Relaxed point defects in Ga3SiN3C (Pm)

Each is one defect in a periodic cell, named by the atoms that it adds and removes. Nearby atoms may have rearranged, and its site needn't be the most stable one. Unless it was free, the lattice is the bulk crystal's, which may come from another functional.

N in place of one C atom (C19Ga60N61Si20, charge +1), relaxed in r2SCAN:
160
Lattice="0 12.5913 0 -10.2698 6.2956 -5.5672 -5.1363 6.2956 11.0472" pbc="T T T"
Ga -10.212 9.454 -5.501
Ga -10.206 12.59 -5.494
Ga -10.211 15.727 -5.501
Ga -10.257 18.887 -5.506
Si -10.251 7.862 -2.836
N -8.499 7.85 -2.806
Si -10.249 11.016 -2.835
N -8.504 11.013 -2.792
Si -10.249 14.167 -2.834
N -8.503 14.171 -2.791
Si -10.251 17.321 -2.837
N -8.499 17.334 -2.806
N -5.719 6.297 -2.014
N -10.848 9.434 -2.049
N -5.718 9.439 -2.022
N -10.848 12.592 -2.039
N -5.712 12.592 -2.021
N -10.848 15.75 -2.049
N -5.718 15.746 -2.023
N -10.85 18.887 -2.044
Ga -7.772 6.297 -1.827
Ga -7.777 9.445 -1.848
Ga -7.777 12.592 -1.849
Ga -7.777 15.74 -1.847
C -3.14 3.149 0.004
C -8.28 6.295 -0.008
C -3.143 6.294 0.003
Ga -10.201 9.439 0.048
C -8.279 9.439 -0.021
C -3.14 9.44 0.005
Ga -10.198 12.589 0.049
C -8.277 12.591 -0.02
C -3.138 12.59 0.011
Ga -10.201 15.738 0.049
C -8.279 15.743 -0.02
Ga -5.065 6.296 0.076
Ga -5.065 9.442 0.071
Ga -5.067 12.591 0.068
Ga -5.065 15.742 0.071
Ga -10.202 18.885 0.053
Ga -2.597 4.723 0.919
Ga -7.726 7.871 0.901
Ga -2.596 7.866 0.919
Ga -12.859 11.017 0.881
Ga -7.729 11.017 0.893
Ga -2.598 11.013 0.917
Ga -12.859 14.16 0.881
Ga -7.729 14.166 0.892
Ga -2.599 14.168 0.916
Ga -12.861 17.313 0.877
Ga -7.726 17.312 0.901
Ga -12.861 20.457 0.877
N -0.582 1.565 1.087
N -5.738 4.721 1.096
N -0.601 4.719 1.101
N -5.738 7.87 1.096
N -0.601 7.871 1.101
N -10.875 11.017 1.08
N -5.739 11.017 1.091
N -0.581 11.026 1.087
N -10.875 14.161 1.08
N -5.739 14.166 1.091
N -10.874 17.31 1.074
N -10.873 20.46 1.075
Si -5.116 4.723 2.727
Si -5.116 7.869 2.727
Si -10.255 11.012 2.706
Si -5.117 11.017 2.722
Si -10.255 14.171 2.707
Si -5.117 14.167 2.722
N -13.641 17.314 2.732
Si -10.249 17.317 2.702
N -13.641 20.462 2.732
Si -10.249 20.457 2.702
N -3.371 4.723 2.773
N -8.506 7.872 2.751
N -3.37 7.87 2.773
N -13.64 11.027 2.761
N -8.514 11.021 2.751
N -3.369 11.015 2.769
N -13.64 14.157 2.76
N -8.514 14.164 2.751
N -3.37 14.169 2.769
N -8.506 17.313 2.751
N -5.718 6.297 3.522
N -10.853 9.441 3.499
N -5.718 9.445 3.52
N -10.885 12.592 3.53
N -5.718 12.592 3.513
N -10.853 15.743 3.499
N -5.718 15.74 3.52
N -10.851 18.888 3.498
Ga -2.647 3.15 3.711
Ga -2.645 6.297 3.712
Ga -7.783 9.446 3.691
Ga -2.647 9.443 3.712
Ga -12.917 12.593 3.654
Ga -7.776 12.593 3.684
Ga -2.65 12.592 3.706
Ga -7.783 15.741 3.691
Ga -12.905 15.754 3.66
Ga -12.912 18.888 3.667
Ga -7.781 18.889 3.691
Ga -12.905 22.023 3.661
C -3.145 6.293 5.543
C -8.283 9.443 5.522
C -3.143 9.438 5.544
N -13.449 12.592 5.494
C -8.261 12.59 5.517
C -3.143 12.589 5.535
C -13.422 15.713 5.485
C -8.284 15.736 5.522
C -3.143 15.739 5.544
C -13.416 18.887 5.496
C -8.279 18.885 5.521
C -13.421 22.061 5.485
Ga -5.068 6.293 5.6
Ga -10.204 9.443 5.577
Ga -5.067 9.441 5.598
Ga -10.169 12.592 5.578
Ga -5.067 12.589 5.592
Ga -10.204 15.74 5.577
Ga -5.066 15.737 5.598
Ga -10.204 18.887 5.579
Ga -7.731 7.868 6.432
Ga -12.863 11.009 6.424
Ga -7.724 11.014 6.432
Ga -12.863 14.176 6.424
Ga -7.723 14.167 6.432
Ga -12.866 17.306 6.405
Ga -7.731 17.312 6.432
Ga -12.865 20.47 6.405
N -5.737 7.864 6.637
N -10.897 11.04 6.597
N -5.738 11.014 6.622
N -10.897 14.143 6.598
N -5.738 14.164 6.622
N -10.879 17.309 6.603
N -5.737 17.314 6.637
N -10.878 20.465 6.603
Si -10.259 11.023 8.237
Si -5.116 11.021 8.249
Si -10.259 14.161 8.237
Si -5.116 14.161 8.249
Si -10.255 17.311 8.234
Si -10.255 20.464 8.234
Si -5.118 7.879 8.262
N -8.517 11.02 8.277
N -8.517 14.163 8.278
N -8.509 17.314 8.285
Si -5.118 17.303 8.261
N -8.509 20.461 8.285
N -5.719 9.449 9.048
N -5.72 12.592 9.042
N -5.719 15.735 9.048
N -5.694 6.296 9.085
Ga -7.791 9.448 9.22
Ga -7.786 12.591 9.221
Ga -7.791 15.736 9.221
Ga -7.798 18.887 9.226
